Relaxed structures: Pm-3m TmTl(110) on I4/mmm La2O2Te(103)

6 cells of TmTl(110) on 3 of La2O2Te(103), with [001] along [3-3-1]; the film is strained by −1.0% and −3.9% in the plane and +2.5% along its normal. The learned potential PET-MAD placed the film on the substrate, for up to three pairs of terminations. DFT then relaxed up to 6 Å on each side of the interface, with the rest of the substrate held and the rest of the film rigid, and the same atoms of each slab alone.

The interface (42 La, 42 O, 21 Te, 30 Tl and 30 Tm atoms), relaxed in r2SCAN+rVV10:
165
Lattice="-6.1695 -8.9872 0 6.1695 -8.9872 0 0 0 48" pbc="T T F"
O -2.055 -13.928 7.458
O 2.058 -13.928 7.458
O 0.001 -4.941 7.458
Te -2.063 -10.045 8.124
Te 2.049 -10.045 8.124
La -4.116 -7.216 8.128
La -0.003 -7.216 8.128
La 4.11 -7.216 8.128
Te -0.007 -1.058 8.124
La -0.006 -13.069 8.158
La -2.062 -4.082 8.158
La 2.051 -4.082 8.158
O -0.001 -15.304 8.873
O -2.057 -6.317 8.873
O 2.056 -6.317 8.873
O -4.112 -7.657 10.386
O 0.001 -7.657 10.386
O 4.114 -7.657 10.386
La -4.115 -9.977 10.993
La -0.002 -9.977 10.993
La 4.111 -9.977 10.993
Te -2.056 -12.877 11.068
Te 2.057 -12.877 11.068
Te 0 -3.889 11.068
La -0.001 -15.802 11.224
La -2.058 -6.815 11.224
La 2.055 -6.815 11.224
O -2.057 -9.073 11.85
O 2.056 -9.073 11.85
O 0 -0.086 11.85
O -4.113 -10.468 13.329
O 0 -10.468 13.329
O 4.113 -10.468 13.329
La 0 -12.749 14.003
La -2.057 -3.762 14.003
La 2.057 -3.762 14.003
La -2.056 -9.599 14.149
La 2.056 -9.599 14.149
Te -4.113 -6.681 14.076
Te 0 -6.681 14.076
Te 4.113 -6.681 14.076
La 0 -0.612 14.149
O -2.057 -11.88 14.824
O 2.057 -11.88 14.824
O 0 -2.893 14.824
O 0 -13.292 16.32
O -2.057 -4.305 16.32
O 2.057 -4.305 16.32
La 0 -15.573 16.994
La -2.057 -6.586 16.994
La 2.057 -6.586 16.994
La -2.057 -12.423 17.14
La 2.057 -12.423 17.14
Te -4.113 -9.504 17.067
Te 0 -9.504 17.067
Te 4.113 -9.504 17.067
La 0 -3.435 17.14
O -2.056 -14.704 17.815
O 2.057 -14.704 17.815
O 0 -5.716 17.815
O 0 -16.115 19.31
O -2.056 -7.128 19.31
O 2.056 -7.128 19.31
La -2.057 -9.409 19.985
La 2.057 -9.409 19.985
La 0 -0.422 19.985
Te 0 -12.328 20.058
La -4.113 -6.259 20.131
La 0 -6.259 20.131
La 4.113 -6.259 20.131
Te -2.056 -3.34 20.058
Te 2.057 -3.34 20.058
O -4.113 -8.54 20.806
O 0 -8.54 20.806
O 4.113 -8.54 20.806
O 2.042 -9.968 22.317
O -2.044 -9.935 22.316
O -0.006 -0.967 22.282
La 2.058 -12.251 23.035
La -2.047 -12.21 22.961
Te 2.063 -6.244 23.003
La -0.008 -3.234 22.959
Te 0.016 -15.092 23.071
La -0.002 -9.073 23.109
La 4.121 -9.092 23.111
Te -2.059 -6.137 23.099
La -4.133 -9.043 23.158
O -4.103 -11.365 23.773
O 4.082 -11.364 23.799
O 0.021 -11.329 23.833
O -0.023 -3.761 25.248
O -2.025 -12.732 25.29
O 2.074 -12.814 25.479
La 0.045 -6.104 25.841
La 4.096 -6.069 25.848
Te 6.099 -8.948 25.875
Te -2.127 -8.879 26.044
La -4.128 -11.924 26.084
La -0.049 -11.842 26.142
La 4.186 -11.805 26.148
O 2.045 -5.273 26.294
La 2.065 -14.922 26.391
Te 2.063 -9.114 26.473
O -0.137 -14.161 26.972
O -1.726 -5.116 27.087
Tm -2.475 -8.45 29.048
Tm -0.552 -14.225 29.054
Tm 3.59 -8.139 29.123
Tl 2.454 -5.156 29.122
Tm -0.935 -4.991 29.051
Tl -5.585 -8.236 29.238
Tl -1.503 -11.325 29.349
Tl 4.728 -10.973 29.414
Tl 0.414 -7.767 29.38
Tm 1.564 -10.805 29.459
Tl 2.34 -13.818 29.646
Tm -4.591 -11.231 29.775
Tl -1.471 -15.563 31.934
Tl -1.454 -6.625 31.945
Tl 0.52 -12.592 32.029
Tm -0.509 -9.581 32.023
Tm 1.655 -6.587 32.013
Tm 1.61 -15.556 32.106
Tm -2.519 -12.612 32.148
Tl -3.565 -9.488 32.131
Tl 2.611 -9.539 32.13
Tm 5.662 -9.528 32.077
Tm 3.674 -12.566 32.161
Tl 0.546 -3.722 32.166
Tl 0.542 -17.057 34.765
Tm -0.487 -14.062 34.765
Tl 2.598 -14.062 34.765
Tm -4.6 -11.066 34.765
Tl -1.515 -11.066 34.765
Tm 1.57 -11.066 34.765
Tl 4.655 -11.066 34.765
Tm -2.543 -8.07 34.765
Tl 0.542 -8.07 34.765
Tm 3.626 -8.07 34.765
Tm -0.487 -5.074 34.765
Tl 2.598 -5.074 34.765
Tl -1.511 -15.558 37.54
Tm 1.571 -15.561 37.501
Tm -2.542 -12.565 37.501
Tl 0.545 -12.563 37.54
Tm 3.628 -12.565 37.501
Tl -3.568 -9.567 37.54
Tm -0.485 -9.569 37.501
Tl 2.602 -9.567 37.54
Tm 5.684 -9.569 37.501
Tl -1.511 -6.571 37.54
Tm 1.571 -6.574 37.501
Tl 0.545 -3.575 37.54
Tm -0.485 -14.073 40.314
Tm -4.598 -11.077 40.314
Tm 1.571 -11.077 40.314
Tm -2.542 -8.082 40.314
Tm 3.628 -8.082 40.314
Tm -0.485 -5.086 40.314
Tl 0.545 -17.07 40.381
Tl 2.602 -14.075 40.381
Tl -1.511 -11.079 40.381
Tl 4.658 -11.079 40.381
Tl 0.545 -8.083 40.381
Tl 2.602 -5.087 40.381

The strained slab of Pm-3m TmTl(110) alone (30 Tl and 30 Tm atoms), relaxed in r2SCAN+rVV10:
60
Lattice="-6.1695 -8.9872 0 6.1695 -8.9872 0 0 0 25.6" pbc="T T F"
Tl 0.541 -17.115 7.284
Tl 2.599 -14.119 7.3
Tl -1.51 -11.12 7.288
Tl 4.66 -11.117 7.29
Tl 0.541 -8.127 7.288
Tl 2.599 -5.13 7.296
Tm -0.488 -14.115 7.426
Tm -4.597 -11.118 7.425
Tm 1.572 -11.119 7.425
Tm -2.546 -8.124 7.426
Tm 3.624 -8.121 7.425
Tm -0.488 -5.126 7.427
Tl -1.553 -15.587 10.116
Tm 1.532 -15.587 10.11
Tm -2.578 -12.59 10.11
Tl 0.506 -12.589 10.115
Tm 3.592 -12.59 10.111
Tl -3.608 -9.594 10.116
Tm -0.522 -9.595 10.108
Tl 2.562 -9.594 10.115
Tm 5.648 -9.594 10.107
Tl -1.552 -6.6 10.116
Tm 1.532 -6.599 10.11
Tl 0.506 -3.601 10.116
Tl 0.486 -17.07 12.801
Tm -0.542 -14.074 12.801
Tl 2.543 -14.074 12.801
Tm -4.655 -11.078 12.801
Tl -1.57 -11.078 12.801
Tm 1.514 -11.078 12.801
Tl 4.599 -11.078 12.801
Tm -2.599 -8.082 12.801
Tl 0.486 -8.082 12.801
Tm 3.571 -8.082 12.801
Tm -0.542 -5.087 12.801
Tl 2.543 -5.087 12.801
Tm 1.516 -15.573 15.537
Tm -2.597 -12.578 15.537
Tm 3.572 -12.578 15.537
Tm -0.541 -9.582 15.537
Tm 5.629 -9.582 15.537
Tm 1.516 -6.586 15.537
Tl -1.567 -15.571 15.576
Tl 0.49 -12.575 15.576
Tl -3.623 -9.579 15.576
Tl 2.546 -9.579 15.576
Tl -1.567 -6.583 15.576
Tl 0.49 -3.588 15.576
Tm -0.541 -14.085 18.35
Tm -4.654 -11.09 18.35
Tm 1.516 -11.09 18.35
Tm -2.597 -8.094 18.35
Tm 3.572 -8.094 18.35
Tm -0.541 -5.098 18.35
Tl 0.49 -17.083 18.417
Tl 2.546 -14.087 18.417
Tl -1.567 -11.091 18.417
Tl 4.603 -11.091 18.417
Tl 0.49 -8.095 18.417
Tl 2.546 -5.1 18.417
